Relaxed structures from a DFT study of Al substituting for Si at the coincidence interface of Si-terminated CoSi2(111) with Si-terminated 3C-SiC(111)

They can include metastable forms and reference structures, such as a clean host or a free molecule. Learned potentials proposed many of the starting structures, and made any amorphous part.

A periodic cell (AlC52Co36Si123), relaxed in r2SCAN with the first 53 atoms held:
212
Lattice="11.2757 0 0 -5.6379 9.765 0 0 0 22.6216" pbc="T T T"
Co 0.56 2.131 0.224
Co 3.724 2.077 0.18
Co 7.621 2.184 0.18
Co 5.58 5.506 0.18
Co -4.067 8.218 0.224
Co 3.518 9.182 0.224
Co -1.726 5.23 0.847
Co 1.977 5.653 0.847
Co -0.24 8.648 0.847
Si 2.005 0.775 1.145
Si 9.608 1.346 1.145
Si 5.312 7.645 1.145
Si 5.624 1.184 1.162
Si 0.259 4.25 1.183
Si 3.857 4.306 1.162
Si 7.444 4.276 1.162
Si -2.081 7.419 1.183
Si 1.834 7.861 1.183
Si 0.004 0 19.827
Si 6.062 1.487 19.945
Si 0.769 2.977 19.949
Si 3.901 3.776 19.945
Si 6.963 4.503 19.945
Si -3.438 7.615 19.949
Si 2.681 8.939 19.949
Si 2.999 0.852 20.002
Si 9.044 2.169 20.002
Si -1.332 5.279 19.962
Si 1.738 5.97 19.962
Si 4.882 6.745 20.002
Si -0.395 8.283 19.962
C -0.994 3.494 20.524
C 2.13 4.197 20.493
C -3.062 5.826 20.493
C 3.115 7.154 20.524
C -2.11 8.883 20.524
C 0.944 9.508 20.493
C 9.593 0.386 20.564
C 1.181 1.268 20.564
C 4.352 2.074 20.629
C 7.309 2.729 20.629
C 5.264 4.963 20.629
C 0.004 6.51 20.604
C 6.151 8.112 20.564
Si 5.642 3.255 22.177
Si 0.004 0 22.281
Si 2.08 3.745 22.298
Si -3.429 6.095 22.298
Si 1.361 9.69 22.298
Si -1.45 3.329 22.35
Si 3.486 6.842 22.35
Si -2.024 9.36 22.35
Si 0.004 6.51 22.529
Si 0.158 2.138 2.623
Si 3.745 2.142 2.612
Si 7.554 2.17 2.613
Si 5.625 5.455 2.613
Si -3.859 8.562 2.623
Si 3.712 8.828 2.625
Si 1.866 5.367 2.993
Si -1.919 5.467 2.993
Si 0.059 8.696 2.993
Co 1.933 0.969 3.41
Co 5.668 1.119 3.427
Co 9.476 1.186 3.411
Co 3.777 4.301 3.428
Co 7.478 4.346 3.428
Co 5.516 7.611 3.411
Co -0.039 4.301 3.454
Co 1.935 7.578 3.453
Co -1.889 7.65 3.453
Si 5.64 3.255 4.205
Si 0.004 0 4.295
Si 3.79 0.028 4.319
Si 7.59 0.059 4.254
Si 1.898 3.164 4.254
Si 9.361 3.265 4.319
Si 0.003 6.509 4.314
Si 3.771 6.474 4.317
Si 7.434 6.542 4.253
Si 1.873 1.055 5.763
Si 5.629 1.073 5.764
Si 9.433 1.093 5.765
Si 0.014 4.333 5.772
Si 7.54 4.336 5.766
Si 3.758 4.361 5.765
Si -1.886 7.591 5.771
Si 1.884 7.608 5.771
Si 5.62 7.62 5.764
Co 5.643 3.256 6.444
Co 1.88 3.263 6.54
Co -3.746 6.512 6.539
Co 1.88 9.758 6.539
Co -1.832 3.258 6.591
Co 0.004 6.511 6.57
Co 3.74 6.548 6.59
Co -1.894 9.727 6.591
Co 0.005 0.001 6.656
Si 3.771 2.159 7.246
Si 7.531 2.181 7.247
Si 5.63 5.427 7.245
Si 0.046 2.168 7.41
Si -1.862 5.418 7.359
Si 1.886 5.44 7.359
Si -3.776 8.647 7.41
Si -0.007 8.674 7.359
Si 3.747 8.717 7.409
Si 7.423 0.003 8.812
Si 1.934 3.342 8.813
Al 5.642 3.257 8.782
Si -3.706 6.425 8.812
Si 0.004 6.511 8.824
Si -1.773 3.251 8.856
Si 3.717 6.603 8.856
Si -1.931 9.681 8.856
Si 0.005 0.002 8.963
Co 3.696 2.105 9.486
Co 7.612 2.147 9.487
Co 5.619 5.518 9.486
Co -1.782 5.369 9.779
Co 1.887 5.536 9.78
Co -0.091 8.63 9.779
Co 0.227 2.188 9.877
Co -3.851 8.479 9.879
Co 3.637 8.866 9.878
Si 5.668 1.131 10.168
Si 3.788 4.296 10.168
Si 7.47 4.341 10.169
Si 0.1 4.352 10.211
Si -1.912 7.509 10.211
Si 1.827 7.674 10.21
Si 2.019 0.91 10.306
Si 9.486 1.292 10.306
Si 5.422 7.568 10.306
Si 0.771 2.953 12.342
Si -1.358 5.293 12.273
Si 1.74 5.94 12.273
Si -3.461 7.625 12.342
Si -0.37 8.299 12.274
Si 2.701 8.954 12.342
Si 3.015 0.799 12.472
Si 6.065 1.489 12.459
Si 9.083 2.209 12.472
Si 3.899 3.772 12.458
Si 6.96 4.506 12.458
Si 4.827 6.759 12.472
Si 0.004 0 12.633
C 0.004 6.511 12.925
C -0.926 3.517 13.011
C 2.125 4.205 13
C -3.054 5.826 13
C 3.061 7.202 13.011
C -2.124 8.812 13.011
C 0.94 9.501 13
C 9.553 0.47 13.113
C 1.274 1.261 13.113
C 4.332 2.024 13.071
C 7.363 2.737 13.071
C 5.229 5.006 13.071
C 6.098 8.035 13.114
Si 0.004 6.511 14.847
Si -0.888 3.52 14.907
Si 2.146 4.25 14.908
Si -3.025 5.785 14.908
Si 3.039 7.233 14.907
Si -2.14 8.778 14.907
Si 0.89 9.496 14.908
Si 9.537 0.482 14.992
Si 1.292 1.268 14.992
Si 4.335 2.012 14.958
Si 7.372 2.745 14.958
Si 5.218 5.009 14.958
Si 6.095 8.016 14.992
C 4.787 0.254 15.547
C 8.668 4.016 15.546
C 0.42 4.766 15.517
C 3.47 5.497 15.547
C -1.715 7.022 15.517
C 1.306 7.743 15.517
C 7.802 0.986 15.569
C -0.455 1.768 15.555
C 2.596 2.52 15.569
C 5.642 3.256 15.569
C 6.527 6.261 15.569
C 4.341 8.484 15.555
C -3.874 9.28 15.555
Si -0.459 1.762 17.435
Si 5.642 3.255 17.45
Si 0.421 4.766 17.422
Si -1.715 7.022 17.422
Si 1.306 7.744 17.422
Si 4.348 8.484 17.434
Si -3.877 9.286 17.434
Si 4.765 0.254 17.451
Si 7.798 0.969 17.458
Si 2.583 2.532 17.458
Si 8.679 3.997 17.451
Si 3.481 5.516 17.451
Si 6.544 6.266 17.458
C 0.004 0 17.976
C 0.827 3.014 18.049
C -3.436 7.546 18.049
C 2.62 8.971 18.049
C 3.025 0.797 18.083
C 6.059 1.5 18.063
C 9.079 2.219 18.083
C 3.913 3.772 18.063
C 6.954 4.494 18.063
C -1.303 5.269 18.058
C 1.732 5.999 18.058
C 4.821 6.75 18.083
C -0.418 8.262 18.058

A periodic cell (AlC52Co36Si123), relaxed in r2SCAN with the first 53 atoms held:
212
Lattice="11.2757 0 0 -5.6379 9.765 0 0 0 22.6216" pbc="T T T"
Co 0.56 2.131 0.224
Co 3.724 2.077 0.18
Co 7.621 2.184 0.18
Co 5.58 5.506 0.18
Co -4.067 8.218 0.224
Co 3.518 9.182 0.224
Co -1.726 5.23 0.847
Co 1.977 5.653 0.847
Co -0.24 8.648 0.847
Si 2.005 0.775 1.145
Si 9.608 1.346 1.145
Si 5.312 7.645 1.145
Si 5.624 1.184 1.162
Si 0.259 4.25 1.183
Si 3.857 4.306 1.162
Si 7.444 4.276 1.162
Si -2.081 7.419 1.183
Si 1.834 7.861 1.183
Si 0.004 0 19.827
Si 6.062 1.487 19.945
Si 0.769 2.977 19.949
Si 3.901 3.776 19.945
Si 6.963 4.503 19.945
Si -3.438 7.615 19.949
Si 2.681 8.939 19.949
Si 2.999 0.852 20.002
Si 9.044 2.169 20.002
Si -1.332 5.279 19.962
Si 1.738 5.97 19.962
Si 4.882 6.745 20.002
Si -0.395 8.283 19.962
C -0.994 3.494 20.524
C 2.13 4.197 20.493
C -3.062 5.826 20.493
C 3.115 7.154 20.524
C -2.11 8.883 20.524
C 0.944 9.508 20.493
C 9.593 0.386 20.564
C 1.181 1.268 20.564
C 4.352 2.074 20.629
C 7.309 2.729 20.629
C 5.264 4.963 20.629
C 0.004 6.51 20.604
C 6.151 8.112 20.564
Si 5.642 3.255 22.177
Si 0.004 0 22.281
Si 2.08 3.745 22.298
Si -3.429 6.095 22.298
Si 1.361 9.69 22.298
Si -1.45 3.329 22.35
Si 3.486 6.842 22.35
Si -2.024 9.36 22.35
Si 0.004 6.51 22.529
Si 0.124 2.14 2.626
Si 3.715 2.146 2.612
Si 7.515 2.175 2.616
Si 5.585 5.456 2.608
Si -3.894 8.559 2.623
Si 3.677 8.826 2.629
Si 1.801 5.374 2.994
Si -1.998 5.457 2.988
Si -0.011 8.705 3.001
Co 1.894 0.971 3.409
Co 5.624 1.13 3.439
Co 9.437 1.189 3.411
Co -0.104 4.299 3.445
Co 3.721 4.311 3.421
Co 7.4 4.342 3.445
Co 1.874 7.588 3.447
Co 5.473 7.609 3.407
Co -1.947 7.639 3.475
Si 3.738 0.027 4.325
Si 11.233 0.001 4.287
Si 7.538 0.062 4.252
Si 1.842 3.168 4.251
Si 5.568 3.257 4.258
Si 9.286 3.272 4.311
Si -0.06 6.505 4.316
Si 3.714 6.483 4.309
Si 7.374 6.54 4.269
Si 1.802 1.053 5.771
Si 5.548 1.078 5.777
Si 9.36 1.097 5.767
Si -0.067 4.33 5.775
Si 7.44 4.345 5.77
Si 3.68 4.358 5.761
Si -1.957 7.584 5.788
Si 1.809 7.609 5.771
Si 5.545 7.621 5.759
Co 1.808 3.258 6.532
Co 5.545 3.256 6.529
Co 1.804 9.763 6.537
Co 9.335 3.273 6.57
Co -0.064 6.507 6.571
Co 3.665 6.542 6.58
Co 7.445 6.524 6.564
Co -1.973 9.721 6.602
Co 5.564 9.76 6.637
Si 7.444 2.18 7.229
Si 5.547 5.428 7.243
Si 3.676 2.153 7.284
Si -0.063 2.177 7.378
Si -1.945 5.427 7.364
Si 1.811 5.424 7.367
Si -3.865 8.664 7.438
Si -0.085 8.673 7.371
Si 3.665 8.712 7.406
Si 7.348 0.016 8.817
Si 1.834 3.291 8.826
Si 5.506 3.255 8.805
Si 9.348 3.271 8.83
Si -0.068 6.502 8.825
Si 7.453 6.455 8.841
Si 3.63 6.589 8.844
Si -2.025 9.691 8.883
Si 11.151 0.004 8.955
Co 7.411 2.193 9.44
Co 3.662 2.102 9.524
Co 5.518 5.455 9.457
Co -0.024 2.237 9.712
Co -1.876 5.398 9.761
Co 1.822 5.512 9.783
Co -0.165 8.62 9.795
Co 3.535 8.821 9.836
Co -3.959 8.504 9.94
Si 5.574 1.108 10.18
Si 3.703 4.277 10.194
Si 0.011 4.363 10.205
Si 7.384 4.351 10.157
Si -2.006 7.531 10.213
Si 1.742 7.647 10.205
Si 9.28 1.278 10.252
Si 5.338 7.53 10.29
Al 1.801 1.025 10.379
Si -1.34 5.289 12.284
Si 1.755 5.942 12.275
Si -0.346 8.301 12.265
Si 2.74 8.95 12.315
Si 0.8 2.981 12.359
Si -3.438 7.62 12.364
Si 3.112 0.825 12.469
Si 6.108 1.498 12.458
Si 9.12 2.193 12.453
Si 3.929 3.781 12.473
Si 6.98 4.502 12.466
Si 4.847 6.757 12.482
Si -5.541 9.73 12.545
C 0.02 6.511 12.926
C -0.903 3.511 13.01
C 2.151 4.213 13.011
C -3.031 5.819 13.006
C 3.079 7.201 13.009
C -2.089 8.818 13.012
C 0.974 9.503 12.988
C 9.627 0.452 13.063
C 1.331 1.268 13.073
C 4.391 2.045 13.095
C 7.405 2.737 13.068
C 5.254 5.008 13.082
C 6.132 8.014 13.131
Si 0.021 6.511 14.848
Si -0.867 3.516 14.907
Si 2.168 4.253 14.916
Si -3.006 5.782 14.916
Si 3.058 7.233 14.904
Si -2.114 8.782 14.908
Si 0.918 9.497 14.898
Si 9.579 0.473 14.955
Si 1.325 1.267 14.968
Si 4.368 2.019 14.971
Si 7.401 2.743 14.956
Si 5.241 5.01 14.967
Si 6.119 8.009 14.994
C 4.813 0.256 15.547
C -0.425 1.762 15.537
C 8.692 4.013 15.549
C 0.437 4.766 15.517
C -1.697 7.023 15.518
C 1.324 7.743 15.514
C 4.362 8.481 15.55
C -3.851 9.282 15.548
C 7.838 0.981 15.55
C 2.62 2.519 15.566
C 5.671 3.259 15.577
C 3.49 5.498 15.55
C 6.549 6.258 15.579
Si 7.817 0.966 17.447
Si -0.443 1.758 17.424
Si 0.431 4.766 17.422
Si -1.704 7.023 17.423
Si 1.318 7.744 17.42
Si 4.36 8.484 17.43
Si -3.864 9.288 17.431
Si 4.78 0.254 17.45
Si 2.596 2.531 17.456
Si 5.659 3.256 17.454
Si 8.693 3.995 17.452
Si 3.493 5.516 17.453
Si 6.557 6.265 17.463
C 0.016 0 17.973
C 0.838 3.013 18.046
C -3.425 7.548 18.05
C 2.631 8.971 18.047
C 3.038 0.797 18.082
C 6.075 1.498 18.06
C 9.094 2.217 18.078
C 3.924 3.772 18.063
C 6.967 4.494 18.067
C -1.293 5.27 18.059
C 1.741 5.999 18.058
C 4.831 6.751 18.084
C -0.407 8.262 18.059

A periodic cell (AlC52Co36Si123), relaxed in r2SCAN with the first 53 atoms held:
212
Lattice="11.2757 0 0 -5.6379 9.765 0 0 0 22.6216" pbc="T T T"
Co 0.56 2.131 0.224
Co 3.724 2.077 0.18
Co 7.621 2.184 0.18
Co 5.58 5.506 0.18
Co -4.067 8.218 0.224
Co 3.518 9.182 0.224
Co -1.726 5.23 0.847
Co 1.977 5.653 0.847
Co -0.24 8.648 0.847
Si 2.005 0.775 1.145
Si 9.608 1.346 1.145
Si 5.312 7.645 1.145
Si 5.624 1.184 1.162
Si 0.259 4.25 1.183
Si 3.857 4.306 1.162
Si 7.444 4.276 1.162
Si -2.081 7.419 1.183
Si 1.834 7.861 1.183
Si 0.004 0 19.827
Si 6.062 1.487 19.945
Si 0.769 2.977 19.949
Si 3.901 3.776 19.945
Si 6.963 4.503 19.945
Si -3.438 7.615 19.949
Si 2.681 8.939 19.949
Si 2.999 0.852 20.002
Si 9.044 2.169 20.002
Si -1.332 5.279 19.962
Si 1.738 5.97 19.962
Si 4.882 6.745 20.002
Si -0.395 8.283 19.962
C -0.994 3.494 20.524
C 2.13 4.197 20.493
C -3.062 5.826 20.493
C 3.115 7.154 20.524
C -2.11 8.883 20.524
C 0.944 9.508 20.493
C 9.593 0.386 20.564
C 1.181 1.268 20.564
C 4.352 2.074 20.629
C 7.309 2.729 20.629
C 5.264 4.963 20.629
C 0.004 6.51 20.604
C 6.151 8.112 20.564
Si 5.642 3.255 22.177
Si 0.004 0 22.281
Si 2.08 3.745 22.298
Si -3.429 6.095 22.298
Si 1.361 9.69 22.298
Si -1.45 3.329 22.35
Si 3.486 6.842 22.35
Si -2.024 9.36 22.35
Si 0.004 6.51 22.529
Si 0.149 2.132 2.619
Si 3.737 2.138 2.611
Si 7.542 2.167 2.613
Si 5.611 5.449 2.612
Si -3.871 8.556 2.622
Si 3.701 8.823 2.624
Si 1.844 5.357 2.99
Si -1.95 5.454 2.99
Si 0.038 8.689 2.995
Co 1.92 0.963 3.408
Co 5.656 1.114 3.43
Co 9.465 1.181 3.408
Co -0.065 4.291 3.447
Co 3.758 4.296 3.429
Co 7.449 4.337 3.438
Co 1.918 7.569 3.446
Co 5.501 7.606 3.41
Co -1.908 7.638 3.457
Si 7.577 0.05 4.246
Si 1.877 3.157 4.25
Si 5.616 3.246 4.23
Si 3.773 0.018 4.313
Si 9.333 3.258 4.318
Si -0.019 6.498 4.306
Si 3.754 6.469 4.315
Si 7.413 6.535 4.257
Si 5.627 9.759 4.293
Si 1.847 1.042 5.759
Si 5.611 1.062 5.763
Si 9.414 1.081 5.761
Si -0.02 4.321 5.763
Si 7.509 4.329 5.767
Si 3.728 4.351 5.759
Si -1.909 7.577 5.772
Si 1.858 7.594 5.765
Si 5.595 7.615 5.764
Co 5.611 3.248 6.491
Co 1.846 3.251 6.534
Co 7.5 6.506 6.545
Co 1.866 9.743 6.526
Co -1.865 3.247 6.59
Co -0.022 6.492 6.557
Co 3.715 6.535 6.59
Co -1.915 9.715 6.582
Co 5.62 9.756 6.656
Si 3.74 2.147 7.207
Si 7.497 2.164 7.225
Si 5.604 5.415 7.226
Si 0.009 2.153 7.41
Si -1.896 5.409 7.358
Si 1.857 5.431 7.352
Si -3.801 8.644 7.415
Si -0.024 8.658 7.36
Si 3.728 8.706 7.416
Si 5.588 3.247 8.772
Si 1.864 3.343 8.805
Si 7.515 6.431 8.824
Si -0.024 6.476 8.805
Si 1.791 9.764 8.806
Si -1.815 3.237 8.854
Si 3.687 6.588 8.857
Si -1.957 9.67 8.854
Si 5.609 9.757 8.97
Co 3.641 2.147 9.404
Co 7.524 2.193 9.429
Co 5.575 5.442 9.439
Co -1.822 5.359 9.768
Co 1.853 5.519 9.781
Co -0.115 8.555 9.758
Co 0.173 2.168 9.872
Co -3.87 8.497 9.877
Co 3.632 8.834 9.874
Al 5.595 1.098 10.165
Si 0.057 4.338 10.223
Si 3.756 4.275 10.152
Si 7.424 4.335 10.155
Si -1.956 7.495 10.204
Si 1.814 7.66 10.207
Si 2.01 0.93 10.306
Si 9.384 1.285 10.301
Si 5.43 7.51 10.285
Si 0.777 2.958 12.349
Si -1.351 5.292 12.282
Si 1.742 5.944 12.273
Si -3.453 7.629 12.346
Si -0.36 8.31 12.261
Si 2.715 8.957 12.341
Si 3.024 0.804 12.471
Si 6.101 1.513 12.484
Si 9.099 2.207 12.478
Si 3.909 3.772 12.455
Si 6.967 4.505 12.46
Si 4.834 6.762 12.467
Si 0.018 0.007 12.636
C 0.008 6.517 12.924
C -0.916 3.519 13.021
C 2.135 4.208 12.996
C -3.049 5.827 12.998
C 3.068 7.203 13.01
C -2.115 8.817 13.009
C 0.956 9.504 13.004
C 9.569 0.47 13.118
C 1.285 1.268 13.118
C 4.341 2.029 13.076
C 7.391 2.753 13.094
C 5.236 5.008 13.068
C 6.106 8.039 13.11
Si 0.009 6.514 14.846
Si -0.88 3.522 14.914
Si 2.153 4.252 14.908
Si -3.019 5.787 14.91
Si 3.045 7.234 14.906
Si -2.132 8.781 14.905
Si 0.9 9.498 14.908
Si 9.547 0.482 14.994
Si 1.3 1.272 14.995
Si 4.342 2.015 14.961
Si 7.386 2.752 14.97
Si 5.224 5.01 14.956
Si 6.101 8.018 14.99
C 4.794 0.256 15.546
C 0.427 4.769 15.517
C 3.476 5.498 15.546
C -1.71 7.025 15.516
C 1.313 7.744 15.518
C 7.811 0.988 15.571
C -0.448 1.769 15.559
C 2.602 2.523 15.571
C 5.649 3.259 15.57
C 8.678 4.021 15.556
C 6.532 6.263 15.567
C 4.347 8.484 15.557
C -3.868 9.281 15.555
Si -0.455 1.763 17.436
Si 0.425 4.768 17.423
Si -1.712 7.023 17.422
Si 1.31 7.744 17.422
Si 4.351 8.483 17.435
Si -3.873 9.287 17.434
Si 4.769 0.255 17.45
Si 7.802 0.969 17.459
Si 2.587 2.533 17.459
Si 5.645 3.257 17.451
Si 8.685 4 17.455
Si 3.485 5.516 17.451
Si 6.547 6.267 17.457
C 0.007 0.001 17.976
C -3.433 7.547 18.049
C 2.623 8.972 18.05
C 3.029 0.798 18.083
C 6.062 1.501 18.063
C 9.082 2.22 18.084
C 0.83 3.015 18.05
C 3.916 3.773 18.064
C 6.957 4.496 18.064
C -1.298 5.272 18.06
C 1.736 6 18.059
C 4.824 6.75 18.083
C -0.414 8.264 18.058

A slab (AlC52Co36Si123, net moment 1 μB), relaxed in r2SCAN with the first 53 atoms held:
212
Lattice="11.2757 0 0 -5.6379 9.765 0 0 0 33.52" pbc="T T F"
Si 0.004 0 13.895
Si 6.061 1.487 14.012
Si 0.769 2.977 14.017
Si 3.901 3.776 14.012
Si 6.963 4.503 14.012
Si -1.332 5.278 14.03
Si 1.738 5.97 14.03
Si -3.438 7.615 14.017
Si -0.395 8.283 14.03
Si 2.681 8.939 14.017
Si 2.999 0.852 14.07
Si 9.044 2.168 14.07
Si 4.882 6.745 14.07
C 9.593 0.386 14.632
C 1.181 1.268 14.632
C -0.994 3.494 14.591
C 2.13 4.197 14.561
C -3.062 5.826 14.561
C 3.115 7.154 14.591
C 6.151 8.112 14.632
C -2.11 8.883 14.591
C 0.944 9.508 14.561
C 4.352 2.074 14.696
C 7.309 2.729 14.696
C 5.264 4.963 14.696
C 0.004 6.51 14.671
Si 5.642 3.255 16.244
Si 0.004 0 16.348
Si -1.45 3.329 16.417
Si 2.08 3.745 16.365
Si -3.429 6.095 16.365
Si 3.485 6.842 16.417
Si -2.024 9.36 16.417
Si 1.361 9.69 16.365
Si 0.004 6.51 16.596
Co 0.56 2.131 16.913
Co 3.724 2.077 16.869
Co 7.621 2.183 16.869
Co 5.58 5.505 16.869
Co -4.067 8.218 16.913
Co 3.518 9.182 16.913
Co -1.726 5.23 17.536
Co 1.977 5.653 17.536
Co -0.24 8.648 17.536
Si 2.005 0.775 17.835
Si 9.608 1.346 17.835
Si 5.312 7.645 17.835
Si 5.624 1.184 17.851
Si 0.259 4.25 17.872
Si 3.857 4.306 17.851
Si 7.444 4.276 17.851
Si -2.081 7.419 17.872
Si 1.834 7.861 17.872
Si 0 -0.001 6.504
Si 3.037 0.752 6.504
Si 6.075 1.502 6.512
Si 9.109 2.252 6.502
Si 0.878 3.01 6.503
Si 3.914 3.759 6.513
Si 6.946 4.509 6.514
Si -1.297 5.26 6.499
Si 1.74 6.007 6.501
Si 4.777 6.758 6.506
Si -3.461 7.508 6.505
Si -0.428 8.264 6.5
Si 2.599 9.009 6.505
C 9.538 0.496 7.092
C 1.301 1.254 7.091
C 4.338 2.002 7.103
C 7.377 2.755 7.103
C -0.861 3.506 7.087
C 2.179 4.26 7.102
C 5.214 5.01 7.108
C -3.026 5.757 7.104
C 0.007 6.51 7.09
C 3.041 7.257 7.092
C 6.081 8.011 7.093
C -2.161 8.764 7.091
C 0.868 9.514 7.103
Si 9.539 0.494 8.994
Si 1.301 1.259 8.994
Si 4.335 2.005 9.007
Si 7.377 2.75 9.007
Si -0.864 3.506 8.991
Si 2.174 4.265 9.006
Si 5.214 5.011 9.01
Si -3.023 5.756 9.007
Si 0.005 6.51 8.994
Si 3.04 7.258 8.994
Si 6.085 8.012 8.995
Si -2.161 8.765 8.994
Si 0.865 9.511 9.006
C 4.766 0.251 9.623
C 7.804 0.992 9.617
C -0.443 1.754 9.595
C 2.599 2.514 9.616
C 5.641 3.255 9.615
C 8.682 3.998 9.622
C 0.434 4.76 9.608
C 3.479 5.516 9.624
C 6.523 6.261 9.618
C -1.725 7.013 9.61
C 1.305 7.757 9.61
C 4.345 8.502 9.597
C -3.89 9.274 9.596
Si 4.756 0.255 11.525
Si 7.802 0.972 11.515
Si -0.453 1.754 11.487
Si 2.584 2.526 11.515
Si 5.642 3.255 11.507
Si 8.683 3.988 11.525
Si 0.426 4.761 11.507
Si 3.487 5.523 11.525
Si 6.54 6.268 11.516
Si -1.721 7.02 11.508
Si 1.308 7.75 11.508
Si 4.352 8.493 11.488
Si -3.887 9.284 11.487
C 0.004 0 12.04
C 3.018 0.794 12.146
C 6.059 1.5 12.123
C 9.085 2.214 12.146
C 0.829 3.007 12.113
C 3.913 3.772 12.123
C 6.954 4.494 12.123
C -1.302 5.266 12.13
C 1.734 6.001 12.13
C 4.822 6.758 12.146
C -3.442 7.547 12.114
C -0.42 8.264 12.131
C 2.625 8.977 12.113
Si 0.164 2.139 19.316
Si 3.758 2.135 19.304
Si 7.553 2.182 19.305
Si 5.615 5.445 19.303
Si -3.861 8.554 19.313
Si 3.707 8.83 19.31
Si 1.871 5.358 19.682
Si -1.926 5.465 19.687
Si 0.061 8.7 19.683
Co 1.947 0.957 20.087
Co 5.683 1.134 20.13
Co 9.479 1.194 20.082
Co 3.786 4.274 20.129
Co 7.454 4.35 20.129
Co 1.944 7.577 20.141
Co 5.497 7.605 20.078
Co -0.042 4.294 20.153
Co -1.895 7.655 20.154
Si 7.593 0.059 20.935
Si 1.899 3.158 20.942
Si 7.423 6.544 20.935
Si -5.632 9.762 20.914
Si 3.815 0.042 21.006
Si 5.643 3.253 20.978
Si 9.333 3.275 20.994
Si 3.771 6.439 20.994
Si 0.007 6.51 21.005
Si 1.895 1.054 22.45
Si 9.426 1.075 22.434
Si 5.597 7.607 22.429
Si 5.658 1.092 22.483
Si -0.002 4.329 22.497
Si 3.769 4.322 22.482
Si 7.513 4.343 22.488
Si -1.876 7.601 22.497
Si 1.916 7.6 22.471
Co 1.882 3.23 23.22
Co 9.392 3.197 23.245
Co 0.059 6.536 23.244
Co 7.459 6.554 23.204
Co -5.629 9.757 23.22
Co 1.908 9.763 23.214
Co 3.784 0.006 23.267
Co 5.642 3.25 23.263
Co 3.761 6.49 23.257
Si 0.003 2.16 24.037
Si 3.76 2.167 24.05
Si 7.522 2.159 24.047
Si 5.642 5.426 24.047
Si -3.744 8.688 24.043
Si 3.77 8.668 24.037
Al -1.881 5.433 24.073
Si 1.88 5.406 24.061
Si 0.023 8.679 24.063
Si 1.886 3.246 25.538
Si -3.757 6.512 25.546
Si -5.629 9.76 25.538
Si 1.891 9.761 25.535
Si -1.872 3.255 25.564
Si 5.643 3.251 25.572
Si 0.009 6.506 25.558
Si 3.76 6.502 25.557
Si -1.866 9.759 25.564
Co 0.012 2.162 26.322
Co 3.763 2.17 26.336
Co 7.518 2.161 26.331
Co 5.646 5.419 26.332
Co -3.753 8.68 26.329
Co 3.767 8.679 26.323
Co 1.887 5.407 26.351
Co 0.02 8.683 26.353
Co -1.881 5.428 26.457
Si 1.888 1.08 26.986
Si 5.642 1.082 27.002
Si 9.406 1.083 26.976
Si 0.008 4.328 27.013
Si 3.767 4.337 27.001
Si 7.515 4.328 27.008
Si -1.867 7.611 27.015
Si 1.893 7.582 26.999
Si 5.643 7.592 26.979
